Relaxed structures: P6/mmm AlB2(10-11) on P63/mmc BaAgSb(11-20)

6 cells of AlB2(10-11) on 1 of BaAgSb(11-20), with [10-1-2] along [1-100]; the film is strained by +2.7% and +0.7% in the plane and −0.8% along its normal. The learned potential PET-MAD placed the film on the substrate, for up to three pairs of terminations. DFT then relaxed up to 6 Å on each side of the interface, with the rest of the substrate held and the rest of the film rigid, and the same atoms of each slab alone.

The interface (20 Ag, 36 Al, 72 B, 20 Ba and 20 Sb atoms), relaxed in r2SCAN+rVV10:
168
Lattice="8.3902 0 0 0 9.2083 0 0 0 48" pbc="T T F"
Sb 6.798 2.305 6.704
Sb 1.597 6.904 6.703
Ba 4.194 4.605 6.883
Ba 4.199 9.206 6.877
Ag 1.056 2.3 7.141
Ag 7.335 6.891 7.138
Sb 2.853 2.299 9.221
Ag 5.689 2.302 9.232
Ba 0 4.602 9.244
Ag 2.705 6.908 9.235
Sb 5.541 6.906 9.22
Ba 8.387 9.206 9.235
Ba 4.195 0 11.667
Ag 1.398 2.302 11.667
Sb 6.992 2.302 11.667
Ba 4.195 4.604 11.667
Sb 1.398 6.906 11.667
Ag 6.992 6.906 11.667
Ba 0 0 14.089
Sb 2.797 2.302 14.089
Ag 5.593 2.302 14.089
Ba 0 4.604 14.089
Ag 2.797 6.906 14.089
Sb 5.593 6.906 14.089
Ba 4.195 0 16.511
Ag 1.398 2.302 16.511
Sb 6.992 2.302 16.511
Ba 4.195 4.604 16.511
Sb 1.398 6.906 16.511
Ag 6.992 6.906 16.511
Ba 0 0 18.933
Sb 2.797 2.302 18.933
Ag 5.593 2.302 18.933
Ba 0 4.604 18.933
Ag 2.797 6.906 18.933
Sb 5.593 6.906 18.933
Ba 4.195 0 21.355
Ag 1.398 2.302 21.355
Sb 6.992 2.302 21.355
Ba 4.195 4.604 21.355
Sb 1.398 6.906 21.355
Ag 6.992 6.906 21.355
Ba 0 0 23.777
Sb 2.797 2.302 23.777
Ag 5.593 2.302 23.777
Ba 0 4.604 23.777
Ag 2.797 6.906 23.777
Sb 5.593 6.906 23.777
Ba 4.06 0.064 26.199
Sb 6.919 2.224 26.171
Ag 1.346 2.426 26.172
Ba 4.231 4.622 26.241
Sb 1.41 6.816 26.182
Ag 6.979 7.036 26.169
Ba 8.036 4.639 28.362
Ba 0.224 9.173 28.377
Sb 5.36 7.21 28.487
Ag 5.88 1.768 28.747
Sb 2.551 2.819 28.753
Ag 2.574 6.341 28.818
B 1.052 2.95 30.693
B 1.204 6.079 30.77
B 5.453 7.557 30.836
B 5.428 1.408 30.902
B 5.546 4.501 30.946
Al 3.092 1.272 30.983
Al 3.159 4.592 30.997
B 1.323 9.108 31.002
Al 7.137 2.927 31.103
Al 3.023 7.645 31.072
Al 7.192 6.063 31.221
Al 7.144 9.092 31.318
B 0.758 4.515 31.393
B 0.712 1.431 31.464
B 4.896 2.974 31.503
B 4.937 6.019 31.527
B 0.701 7.585 31.491
B 4.877 9.083 31.494
B 8.013 1.448 32.838
B 3.766 2.965 32.803
B 8.059 4.505 32.821
B 3.788 6.04 32.83
B 8.035 7.567 32.877
B 3.799 9.093 32.864
Al 1.444 2.981 33.058
Al 1.438 6.033 33.106
Al 5.579 1.438 33.161
Al 5.59 4.49 33.183
Al 5.581 7.56 33.183
Al 1.423 9.116 33.188
B 3.24 1.429 33.484
B 7.459 2.979 33.478
B 3.238 4.503 33.481
B 7.47 6.03 33.502
B 3.237 7.566 33.504
B 7.457 9.114 33.519
B 2.155 1.435 34.808
B 6.351 2.973 34.799
B 2.163 4.504 34.814
B 6.364 6.029 34.819
B 2.145 7.568 34.812
B 6.367 9.112 34.836
Al 8.177 1.454 35.149
Al 8.194 4.5 35.137
Al 3.953 2.964 35.154
Al 3.96 6.035 35.161
Al 8.176 7.561 35.162
Al 3.972 9.107 35.159
B 5.79 1.433 35.455
B 1.595 2.968 35.455
B 5.79 4.503 35.455
B 1.595 6.038 35.455
B 5.79 7.572 35.455
B 1.595 9.107 35.455
B 4.709 1.432 36.802
B 0.514 2.967 36.802
B 4.709 4.501 36.802
B 0.514 6.036 36.802
B 4.709 7.571 36.802
B 0.514 9.105 36.802
Al 2.344 1.434 37.134
Al 6.539 2.969 37.134
Al 2.344 4.503 37.134
Al 6.539 6.038 37.134
Al 2.344 7.573 37.134
Al 6.539 9.107 37.134
B 8.373 1.432 37.475
B 4.178 2.967 37.475
B 8.373 4.502 37.475
B 4.178 6.036 37.475
B 8.373 7.571 37.475
B 4.178 9.106 37.475
B 7.264 1.43 38.809
B 3.069 2.965 38.809
B 7.264 4.5 38.809
B 3.069 6.034 38.809
B 7.264 7.569 38.809
B 3.069 9.104 38.809
Al 4.926 1.435 39.103
Al 0.731 2.97 39.103
Al 4.926 4.504 39.103
Al 0.731 6.039 39.103
Al 4.926 7.574 39.103
Al 0.731 9.108 39.103
B 2.519 1.432 39.45
B 6.714 2.966 39.45
B 2.519 4.501 39.45
B 6.714 6.036 39.45
B 2.519 7.571 39.45
B 6.714 9.105 39.45
B 1.434 1.431 40.834
B 5.629 2.966 40.834
B 1.434 4.501 40.834
B 5.629 6.035 40.834
B 1.434 7.57 40.834
B 5.629 9.105 40.834
Al 7.525 1.439 41.156
Al 3.33 2.974 41.156
Al 7.525 4.508 41.156
Al 3.33 6.043 41.156
Al 7.525 7.578 41.156
Al 3.33 9.113 41.156
B 5.017 1.431 41.316
B 0.822 2.966 41.316
B 5.017 4.501 41.316
B 0.822 6.036 41.316
B 5.017 7.57 41.316
B 0.822 9.105 41.316

The slab of P63/mmc BaAgSb(11-20) alone (20 Ag, 20 Ba and 20 Sb atoms), relaxed in r2SCAN+rVV10:
60
Lattice="8.3902 0 0 0 9.2083 0 0 0 35.84" pbc="T T F"
Sb 6.798 2.305 6.899
Sb 1.597 6.904 6.898
Ba 4.194 4.605 7.078
Ba 4.199 9.206 7.073
Ag 1.056 2.3 7.336
Ag 7.335 6.891 7.333
Sb 2.853 2.299 9.416
Ag 5.689 2.302 9.428
Ba 0 4.602 9.439
Ag 2.705 6.908 9.43
Sb 5.541 6.906 9.415
Ba 8.387 9.206 9.431
Ba 4.195 0 11.863
Ag 1.398 2.302 11.863
Sb 6.992 2.302 11.863
Ba 4.195 4.604 11.863
Sb 1.398 6.906 11.863
Ag 6.992 6.906 11.863
Ba 0 0 14.284
Sb 2.797 2.302 14.284
Ag 5.593 2.302 14.284
Ba 0 4.604 14.284
Ag 2.797 6.906 14.284
Sb 5.593 6.906 14.284
Ba 4.195 0 16.706
Ag 1.398 2.302 16.706
Sb 6.992 2.302 16.706
Ba 4.195 4.604 16.706
Sb 1.398 6.906 16.706
Ag 6.992 6.906 16.706
Ba 0 0 19.129
Sb 2.797 2.302 19.129
Ag 5.593 2.302 19.129
Ba 0 4.604 19.129
Ag 2.797 6.906 19.129
Sb 5.593 6.906 19.129
Ba 4.195 0 21.551
Ag 1.398 2.302 21.551
Sb 6.992 2.302 21.551
Ba 4.195 4.604 21.551
Sb 1.398 6.906 21.551
Ag 6.992 6.906 21.551
Ba 0 0 23.973
Sb 2.797 2.302 23.973
Ag 5.593 2.302 23.973
Ba 0 4.604 23.973
Ag 2.797 6.906 23.973
Sb 5.593 6.906 23.973
Ba 4.194 0.001 26.416
Ag 1.476 2.303 26.401
Sb 7.05 2.303 26.415
Ba 4.195 4.604 26.416
Sb 1.34 6.907 26.415
Ag 6.914 6.908 26.401
Ag 5.271 2.301 28.51
Ag 3.119 6.904 28.509
Ba 0.001 0.001 28.739
Ba 8.388 4.606 28.738
Sb 2.616 2.307 28.903
Sb 5.773 6.911 28.902

The strained slab of P6/mmm AlB2(10-11) alone (36 Al and 72 B atoms), relaxed in r2SCAN+rVV10:
108
Lattice="8.3902 0 0 0 9.2083 0 0 0 24" pbc="T T F"
Al 2.978 1.445 6.821
B 5.513 1.445 6.8
B 1.318 2.979 6.8
Al 7.173 2.98 6.821
Al 2.978 4.514 6.821
B 5.513 4.514 6.8
B 1.317 6.049 6.8
Al 7.173 6.049 6.821
Al 2.978 7.584 6.821
B 5.512 7.583 6.8
B 1.317 9.118 6.8
Al 7.173 9.119 6.821
B 4.91 6.048 7.35
B 0.715 7.583 7.35
B 4.91 9.118 7.35
B 0.715 1.445 7.35
B 4.91 2.979 7.35
B 0.715 4.514 7.35
B 7.97 1.444 8.681
B 3.775 2.979 8.681
B 7.97 4.514 8.681
B 3.775 6.049 8.68
B 7.97 7.583 8.68
B 3.775 9.118 8.68
Al 5.585 1.445 9.015
Al 1.39 2.979 9.015
Al 5.585 4.514 9.015
Al 1.39 6.049 9.015
Al 5.585 7.583 9.015
Al 1.39 9.118 9.015
B 3.234 1.444 9.352
B 7.429 2.979 9.352
B 3.234 4.514 9.352
B 7.429 6.049 9.352
B 3.234 7.583 9.352
B 7.429 9.118 9.352
B 2.129 1.445 10.678
B 6.324 2.979 10.678
B 2.129 4.514 10.678
B 6.324 6.049 10.678
B 2.129 7.584 10.678
B 6.324 9.118 10.678
Al 8.138 1.444 10.999
Al 3.943 2.979 10.999
Al 8.138 4.514 10.999
Al 3.943 6.049 10.999
Al 8.138 7.583 10.999
Al 3.943 9.118 10.999
B 5.758 1.445 11.324
B 1.563 2.979 11.324
B 5.758 4.514 11.324
B 1.563 6.049 11.324
B 5.758 7.584 11.324
B 1.563 9.118 11.324
B 4.677 1.443 12.671
B 0.482 2.978 12.671
B 4.677 4.513 12.671
B 0.482 6.048 12.671
B 4.677 7.582 12.671
B 0.482 9.117 12.671
Al 2.312 1.445 13.003
Al 6.507 2.98 13.003
Al 2.312 4.515 13.003
Al 6.507 6.05 13.003
Al 2.312 7.584 13.003
Al 6.507 9.119 13.003
B 8.341 1.444 13.344
B 4.146 2.978 13.344
B 8.341 4.513 13.344
B 4.146 6.048 13.344
B 8.341 7.582 13.344
B 4.146 9.117 13.344
B 7.232 1.442 14.678
B 3.037 2.976 14.678
B 7.232 4.511 14.678
B 3.037 6.046 14.678
B 7.232 7.58 14.678
B 3.037 9.115 14.678
Al 4.894 1.446 14.972
Al 0.699 2.981 14.972
Al 4.894 4.516 14.972
Al 0.699 6.051 14.972
Al 4.894 7.585 14.972
Al 0.699 9.12 14.972
B 2.487 1.443 15.319
B 6.682 2.978 15.319
B 2.487 4.513 15.319
B 6.682 6.047 15.319
B 2.487 7.582 15.319
B 6.682 9.117 15.319
B 1.402 1.443 16.703
B 5.597 2.978 16.703
B 1.402 4.512 16.703
B 5.597 6.047 16.703
B 1.402 7.582 16.703
B 5.597 9.116 16.703
Al 7.493 1.451 17.025
Al 3.298 2.985 17.025
Al 7.493 4.52 17.025
Al 3.298 6.055 17.025
Al 7.493 7.589 17.025
Al 3.298 9.124 17.025
B 4.985 1.443 17.185
B 0.79 2.978 17.185
B 4.985 4.513 17.185
B 0.79 6.047 17.185
B 4.985 7.582 17.185
B 0.79 9.117 17.185
